Relaxed structures: C2/c ZnSiO3(100) on I41/amd NbBO4(110)

1 cell of ZnSiO3(100) on 2 of NbBO4(110), with [001] along [001]; the film is strained by +3.8% and −3.5% in the plane and +0.3% along its normal. The learned potential PET-MAD placed the film on the substrate, for up to three pairs of terminations. DFT then relaxed up to 6 Å on each side of the interface, with the rest of the substrate held and the rest of the film rigid, and the same atoms of each slab alone.

The interface (16 B, 16 Nb, 112 O, 16 Si and 16 Zn atoms), relaxed in r2SCAN+rVV10:
176
Lattice="2.9009 4.6517 0 -7.4594 4.6517 0 0 0 50.4" pbc="T T F"
O -1.28 1.044 7.514
O -0.981 3.604 7.504
O -3.56 5.696 7.514
O -3.26 8.256 7.504
B -1.139 2.324 8.258
B -3.419 6.976 8.258
Nb -4.87 4.652 8.482
Nb 0.31 4.652 8.482
O -2.377 2.059 9.12
O 0.086 2.601 9.137
O -4.656 6.711 9.12
O -2.194 7.253 9.137
O -3.474 4.284 9.844
O 1.706 4.284 9.844
O -6.269 5.024 9.838
O -1.089 5.024 9.838
B -0.001 0.001 10.63
Nb -3.73 2.327 10.595
Nb 1.45 2.327 10.595
B -2.28 4.652 10.63
O -0.151 1.22 11.403
O -2.124 3.431 11.397
O -2.43 5.872 11.403
O -4.403 8.082 11.397
O -4.712 3.427 12.015
O 0.468 3.427 12.015
O -5.025 5.877 12.014
O 0.155 5.877 12.014
Nb -1.14 2.326 12.799
B -4.869 4.652 12.799
B 0.311 4.652 12.799
Nb -3.419 6.978 12.799
O -6.043 4.254 13.585
O -0.863 4.254 13.585
O -3.695 5.049 13.585
O 1.485 5.049 13.585
O 0.277 1.928 14.211
O -2.556 2.723 14.211
O -2.003 6.58 14.211
O -4.835 7.375 14.211
Nb 0 0 14.997
B -3.73 2.326 14.997
B 1.45 2.326 14.997
Nb -2.279 4.652 14.997
O -3.889 3.555 15.783
O 1.291 3.555 15.783
O -5.849 5.749 15.783
O -0.669 5.749 15.783
O -0.98 1.097 16.409
O -1.299 3.555 16.409
O -3.259 5.749 16.409
O -3.578 8.207 16.409
B -1.14 2.326 17.195
Nb -4.869 4.652 17.195
Nb 0.311 4.652 17.195
B -3.419 6.978 17.195
O -2.313 1.928 17.98
O 0.034 2.723 17.98
O -4.593 6.58 17.98
O -2.245 7.375 17.98
O -3.453 4.254 18.607
O 1.727 4.254 18.607
O -6.286 5.049 18.607
O -1.105 5.049 18.607
B 0 0 19.392
Nb -3.73 2.326 19.392
Nb 1.45 2.326 19.392
B -2.279 4.652 19.392
O -0.158 1.23 20.164
O -2.127 3.427 20.175
O -2.441 5.88 20.169
O -4.397 8.084 20.18
O -4.712 3.427 20.822
O 0.481 3.421 20.823
O -5.037 5.876 20.821
O 0.133 5.872 20.821
Nb -1.149 2.319 21.573
B 0.33 4.648 21.621
B -4.853 4.655 21.601
Nb -3.414 6.972 21.59
O -0.865 4.226 22.397
O -6.024 4.267 22.421
O -3.679 5.049 22.364
O 1.527 5.063 22.363
O 0.224 1.958 23.028
O -2.497 2.664 23.033
O -2.093 6.601 23.038
O -4.792 7.396 22.999
B 1.426 2.427 23.738
Nb -2.312 4.594 23.788
Nb -7.351 4.681 23.815
B -0.852 6.969 23.819
O -3.828 3.576 24.504
O 1.345 3.702 24.459
O -0.793 5.706 24.514
O -5.889 5.905 24.575
O -3.912 8.515 25.735
Zn 0.057 4.447 25.864
O -1.961 4.281 26.097
Zn -5.113 6.865 26.117
O -1.775 1.128 26.664
O -4.454 4.915 26.683
O -2.539 6.752 26.713
O 0.677 2.763 26.817
Si -5.626 3.725 26.906
Si -2.843 5.184 27.099
Si -2.007 1.255 28.212
Si 0.648 2.825 28.414
O -5.945 3.959 28.479
O -2.791 5.063 28.719
O -3.217 2.17 28.794
O -0.722 2.071 28.924
O 0.644 4.398 28.869
O -5.436 6.848 28.992
Zn -2.26 3.506 29.907
Zn -4.852 5.137 29.874
Zn -4.308 8.097 29.92
Zn -1.78 6.381 30.031
O -3.952 3.404 31.046
O -6.497 4.856 31.043
O -3.686 6.5 31.037
O -1.291 4.773 31.069
O 1.335 5.295 31.245
O 0.249 2.742 31.254
Si -0.095 1.209 31.736
Si 0.108 4.315 31.732
Si -3.908 3.42 32.688
Si -3.706 6.525 32.685
O -4.05 4.992 33.167
O -2.236 7.094 33.177
O -0.074 1.228 33.364
O -2.543 2.935 33.398
O 0.112 4.361 33.358
O -4.755 7.525 33.39
Zn -2.027 1.276 34.479
Zn 0.998 2.598 34.487
Zn -1.546 4.207 34.483
Zn -4.038 8.968 34.487
O -0.952 2.644 35.606
O 1.762 4.164 35.611
O -5.942 5.591 35.57
O -0.832 5.653 35.578
O -4.438 3.533 35.802
O -3.352 6.087 35.793
Si -4.579 5.106 36.28
Si -1.881 6.652 36.284
Si -0.933 2.665 37.233
Si 1.766 4.211 37.237
O -1.277 1.132 37.715
O 0.537 3.233 37.725
O -1.982 3.665 37.938
O -4.575 5.153 37.906
O -1.86 6.671 37.912
O -4.329 8.378 37.946
Zn -3.722 3.38 39.024
Zn -6.25 4.976 39.036
Zn -3.868 6.718 39.029
Zn -1.343 5.094 39.077
O -5.543 6.414 40.07
O -0.298 6.351 40.148
O -3.001 4.858 40.216
O -2.774 8.033 40.159
O -0.565 2.225 40.266
O 1.275 4.3 40.284
Si -1.755 1.225 40.734
Si 0.9 2.755 40.852
Si -2.86 8.034 41.789
Si -3.035 4.904 41.851
O -3.304 6.508 42.241
O -4.141 3.66 42.297
O -1.824 1.29 42.371
O 0.966 2.804 42.434
O -6.619 4.487 42.499
O -1.663 4.631 42.608
Zn -0.767 6.286 42.587
Zn 1.964 4.28 42.908

The strained slab of C2/c ZnSiO3(100) alone (48 O, 16 Si and 16 Zn atoms), relaxed in r2SCAN+rVV10:
80
Lattice="2.9009 4.6517 0 -7.4594 4.6517 0 0 0 30.24" pbc="T T F"
Zn -0.098 4.267 6.696
Zn -4.821 6.912 7.043
O -3.922 8.563 7.008
O -1.877 4.057 7.088
O 0.791 2.606 7.231
O 0.902 5.735 7.181
O -4.346 4.887 7.311
O -2.272 6.686 7.363
Si -5.446 3.639 7.757
Si -2.726 5.162 7.815
Si 0.968 5.779 8.764
Si 0.72 2.658 8.869
O -0.455 1.64 9.335
O 0.567 4.233 9.325
O -5.476 3.683 9.391
O -2.8 5.163 9.444
O -5.286 6.849 9.447
O -2.936 2.128 9.549
Zn -4.236 8.102 10.523
Zn -2.237 3.575 10.58
Zn -4.763 5.167 10.589
Zn -1.715 6.479 10.588
O -3.923 3.407 11.699
O -1.267 4.823 11.688
O -6.492 4.881 11.656
O -3.725 6.53 11.687
O 0.246 2.742 11.89
O 1.331 5.296 11.88
Si -0.098 1.21 12.372
Si 0.105 4.316 12.367
Si -3.911 3.42 13.324
Si -3.709 6.526 13.321
O -4.053 4.993 13.803
O -2.239 7.094 13.812
O -0.078 1.228 14
O -2.546 2.936 14.033
O 0.109 4.362 13.993
O -4.758 7.526 14.025
Zn -2.03 1.276 15.114
Zn 0.995 2.599 15.123
Zn -1.55 4.208 15.119
Zn -4.041 8.969 15.122
O -0.955 2.645 16.241
O 1.758 4.165 16.246
O -5.945 5.592 16.205
O -0.835 5.654 16.213
O -4.441 3.534 16.438
O -3.355 6.088 16.428
Si -4.582 5.107 16.915
Si -1.884 6.653 16.92
Si -0.937 2.666 17.869
Si 1.763 4.212 17.872
O -1.28 1.133 18.351
O 0.534 3.234 18.36
O -4.578 5.154 18.542
O -1.863 6.672 18.548
O -1.986 3.666 18.573
O -4.332 8.379 18.581
Zn -3.725 3.381 19.659
Zn -6.253 4.977 19.671
Zn -1.346 5.095 19.712
Zn -3.871 6.719 19.665
O -5.546 6.415 20.705
O -0.301 6.352 20.784
O -2.777 8.033 20.794
O -0.569 2.226 20.902
O 1.272 4.301 20.92
O -3.005 4.859 20.851
Si -1.758 1.226 21.37
Si 0.897 2.756 21.488
Si -2.863 8.035 22.425
Si -3.038 4.905 22.487
O -4.145 3.661 22.933
O -3.307 6.509 22.876
O -1.827 1.291 23.007
O 0.963 2.804 23.069
O -6.622 4.487 23.135
O -1.666 4.632 23.244
Zn -0.77 6.287 23.222
Zn 1.96 4.281 23.544
